Relaxed crystal structures

ZrNbAl6 (Cmmm), relaxed in r2SCAN:
{"group": "Cmmm", "cell": {"a": 5.491, "b": 8.779, "c": 5.497}, "sites": [["Zr", "2a", 0, 0, 0], ["Nb", "2c", 0.5, 0, 0.5], ["Al", "2b", 0.5, 0, 0], ["Al", "2d", 0, 0, 0.5], ["Al", "8m", 0.25, 0.25, 0.2526]]}

ZrMoAl6 (P4/mmm), relaxed in PBEsol:
{"group": "P4/mmm", "cell": {"a": 3.847, "c": 8.6}, "sites": [["Zr", "1a", 0, 0, 0], ["Mo", "1d", 0.5, 0.5, 0.5], ["Al", "1c", 0.5, 0.5, 0], ["Al", "1b", 0, 0, 0.5], ["Al", "4i", 0, 0.5, 0.2566]]}

ZrNbGa2Al4 (P4mm), relaxed in r2SCAN:
{"group": "P4mm", "cell": {"a": 3.869, "c": 8.794}, "sites": [["Zr", "1a", 0, 0, 0], ["Al", "1b", 0.5, 0.5, -0.0156], ["Ga", "2c", 0.5, 0, 0.2527], ["Nb", "1b", 0.5, 0.5, 0.4969], ["Al", "1a", 0, 0, 0.5001], ["Al", "2c", 0.5, 0, 0.7407]]}

Zr2Ta2NbAl15 (P4/mmm), relaxed in PBEsol:
{"group": "P4/mmm", "cell": {"a": 3.883, "c": 21.543}, "sites": [["Nb", "1a", 0, 0, 0], ["Al", "1c", 0.5, 0.5, 0], ["Al", "4i", 0, 0.5, 0.0991], ["Zr", "2h", 0.5, 0.5, 0.2036], ["Al", "2g", 0, 0, 0.2005], ["Al", "4i", 0, 0.5, 0.3055], ["Ta", "2g", 0, 0, 0.4065], ["Al", "2h", 0.5, 0.5, 0.402], ["Al", "2e", 0, 0.5, 0.5]]}

Zr2TaNb2Al15 (I4/mmm), relaxed in r2SCAN:
{"group": "I4/mmm", "cell": {"a": 3.883, "c": 86.943}, "sites": [["Ta", "4e", 0, 0, 0.0231], ["Zr", "4e", 0, 0, 0.4265], ["Nb", "4e", 0, 0, 0.1242], ["Zr", "4e", 0, 0, 0.3252], ["Nb", "4e", 0, 0, 0.2254], ["Al", "4e", 0, 0, 0.4756], ["Al", "4e", 0, 0, 0.0745], ["Al", "4e", 0, 0, 0.3757], ["Al", "4e", 0, 0, 0.1747], ["Al", "4e", 0, 0, 0.275], ["Al", "4c", 0, 0.5, 0], ["Al", "8g", 0, 0.5, 0.0482], ["Al", "8g", 0, 0.5, 0.0996], ["Al", "8g", 0, 0.5, 0.1489], ["Al", "8g", 0, 0.5, 0.2007], ["Al", "4d", 0, 0.5, 0.25]]}

HfZr4Ta2Nb3Al30 (I4mm), relaxed in PBEsol:
{"group": "I4mm", "cell": {"a": 3.881, "c": 86.943}, "sites": [["Hf", "2a", 0, 0, 0.0005], ["Ta", "2a", 0, 0, 0.0472], ["Zr", "2a", 0, 0, 0.5976], ["Nb", "2a", 0, 0, 0.1481], ["Zr", "2a", 0, 0, 0.6985], ["Nb", "2a", 0, 0, 0.2489], ["Zr", "2a", 0, 0, 0.7994], ["Nb", "2a", 0, 0, 0.3498], ["Zr", "2a", 0, 0, 0.9003], ["Ta", "2a", 0, 0, 0.4505], ["Al", "2a", 0, 0, 0.4998], ["Al", "2a", 0, 0, 0.5489], ["Al", "2a", 0, 0, 0.0986], ["Al", "2a", 0, 0, 0.6483], ["Al", "2a", 0, 0, 0.1986], ["Al", "2a", 0, 0, 0.749], ["Al", "2a", 0, 0, 0.2993], ["Al", "2a", 0, 0, 0.8497], ["Al", "2a", 0, 0, 0.3998], ["Al", "2a", 0, 0, 0.9499], ["Al", "4b", 0, 0.5, 0.0243], ["Al", "4b", 0, 0.5, 0.0725], ["Al", "4b", 0, 0.5, 0.1235], ["Al", "4b", 0, 0.5, 0.1727], ["Al", "4b", 0, 0.5, 0.2243], ["Al", "4b", 0, 0.5, 0.2736], ["Al", "4b", 0, 0.5, 0.3251], ["Al", "4b", 0, 0.5, 0.3744], ["Al", "4b", 0, 0.5, 0.4259], ["Al", "4b", 0, 0.5, 0.4747]]}

ZrTiAl6 (P4/mmm), relaxed in PBEsol:
{"group": "P4/mmm", "cell": {"a": 3.876, "c": 8.75}, "sites": [["Zr", "1a", 0, 0, 0], ["Ti", "1d", 0.5, 0.5, 0.5], ["Al", "1c", 0.5, 0.5, 0], ["Al", "1b", 0, 0, 0.5], ["Al", "4i", 0, 0.5, 0.2576]]}

Zr2CuAl8 (P4/mmm), relaxed in PBEsol:
{"group": "P4/mmm", "cell": {"a": 4.096, "c": 10.877}, "sites": [["Cu", "1a", 0, 0, 0], ["Zr", "2g", 0, 0, 0.3186], ["Al", "2e", 0, 0.5, 0.5], ["Al", "2h", 0.5, 0.5, 0.3061], ["Al", "4i", 0, 0.5, 0.1265]]}

Zr2Ta2NbAl15 (I4mm), relaxed in r2SCAN:
{"group": "I4mm", "cell": {"a": 3.883, "c": 86.826}, "sites": [["Ta", "2a", 0, 0, 0], ["Ta", "2a", 0, 0, 0.0466], ["Ta", "2a", 0, 0, 0.5954], ["Zr", "2a", 0, 0, 0.1459], ["Nb", "2a", 0, 0, 0.6965], ["Zr", "2a", 0, 0, 0.2473], ["Ta", "2a", 0, 0, 0.7977], ["Zr", "2a", 0, 0, 0.3482], ["Nb", "2a", 0, 0, 0.8989], ["Zr", "2a", 0, 0, 0.4496], ["Al", "2a", 0, 0, 0.4988], ["Al", "2a", 0, 0, 0.5471], ["Al", "2a", 0, 0, 0.0966], ["Al", "2a", 0, 0, 0.6466], ["Al", "2a", 0, 0, 0.1967], ["Al", "2a", 0, 0, 0.7471], ["Al", "2a", 0, 0, 0.2977], ["Al", "2a", 0, 0, 0.8483], ["Al", "2a", 0, 0, 0.3988], ["Al", "2a", 0, 0, 0.9486], ["Al", "4b", 0, 0.5, 0.0232], ["Al", "4b", 0, 0.5, 0.0714], ["Al", "4b", 0, 0.5, 0.1202], ["Al", "4b", 0, 0.5, 0.1719], ["Al", "4b", 0, 0.5, 0.2213], ["Al", "4b", 0, 0.5, 0.2732], ["Al", "4b", 0, 0.5, 0.3222], ["Al", "4b", 0, 0.5, 0.3742], ["Al", "4b", 0, 0.5, 0.4235], ["Al", "4b", 0, 0.5, 0.4749]]}

HfZr4Ta2Nb3Al30 (I4mm), relaxed in r2SCAN:
{"group": "I4mm", "cell": {"a": 3.893, "c": 87.115}, "sites": [["Hf", "2a", 0, 0, 0.0006], ["Ta", "2a", 0, 0, 0.0471], ["Zr", "2a", 0, 0, 0.5975], ["Nb", "2a", 0, 0, 0.148], ["Zr", "2a", 0, 0, 0.6985], ["Nb", "2a", 0, 0, 0.2489], ["Zr", "2a", 0, 0, 0.7994], ["Nb", "2a", 0, 0, 0.3499], ["Zr", "2a", 0, 0, 0.9004], ["Ta", "2a", 0, 0, 0.4506], ["Al", "2a", 0, 0, 0.4998], ["Al", "2a", 0, 0, 0.5489], ["Al", "2a", 0, 0, 0.0986], ["Al", "2a", 0, 0, 0.6483], ["Al", "2a", 0, 0, 0.1986], ["Al", "2a", 0, 0, 0.749], ["Al", "2a", 0, 0, 0.2994], ["Al", "2a", 0, 0, 0.8497], ["Al", "2a", 0, 0, 0.3998], ["Al", "2a", 0, 0, 0.95], ["Al", "4b", 0, 0.5, 0.0243], ["Al", "4b", 0, 0.5, 0.0724], ["Al", "4b", 0, 0.5, 0.1235], ["Al", "4b", 0, 0.5, 0.1727], ["Al", "4b", 0, 0.5, 0.2244], ["Al", "4b", 0, 0.5, 0.2736], ["Al", "4b", 0, 0.5, 0.3252], ["Al", "4b", 0, 0.5, 0.3744], ["Al", "4b", 0, 0.5, 0.4261], ["Al", "4b", 0, 0.5, 0.4748]]}
